Relaxed crystal structures

BaPt(PO4)2 (C2/m), relaxed in r2SCAN+rVV10:
{"group": "C2/m", "cell": {"a": 7.902, "b": 5.202, "c": 7.779, "beta": 95.92}, "sites": [["Ba", "2a", 0, 0, 0], ["Pt", "2c", 0, 0, 0.5], ["P", "4i", 0.3781, 0, 0.6989], ["O", "4i", 0.2508, 0, 0.5377], ["O", "4i", 0.3172, 0, 0.877], ["O", "8j", 0.0054, 0.2574, 0.3095]]}

BaTi(AsO4)2 (C2/m), relaxed in r2SCAN+rVV10:
{"group": "C2/m", "cell": {"a": 8.253, "b": 5.439, "c": 7.759, "beta": 95.1}, "sites": [["Ba", "2a", 0, 0, 0], ["Ti", "2c", 0, 0, 0.5], ["As", "4i", 0.3742, 0, 0.7055], ["O", "4i", 0.2302, 0, 0.5381], ["O", "4i", 0.314, 0, 0.9039], ["O", "8j", 0.0074, 0.2476, 0.3157]]}

BaGe(PO4)2 (C2/m), relaxed in r2SCAN+rVV10:
{"group": "C2/m", "cell": {"a": 7.893, "b": 5.09, "c": 7.684, "beta": 95.59}, "sites": [["Ba", "2a", 0, 0, 0], ["Ge", "2c", 0, 0, 0.5], ["P", "4i", 0.3724, 0, 0.6963], ["O", "4i", 0.232, 0, 0.5456], ["O", "4i", 0.3187, 0, 0.88], ["O", "8j", 0.0144, 0.2531, 0.3228]]}

SrGe(PO4)2 (C2/m), relaxed in r2SCAN+rVV10:
{"group": "C2/m", "cell": {"a": 7.781, "b": 5.087, "c": 7.3, "beta": 94.72}, "sites": [["Sr", "2a", 0, 0, 0], ["Ge", "2c", 0, 0, 0.5], ["P", "4i", 0.3705, 0, 0.7075], ["O", "4i", 0.2342, 0, 0.545], ["O", "4i", 0.3104, 0, 0.8984], ["O", "8j", 0.0147, 0.252, 0.3117]]}
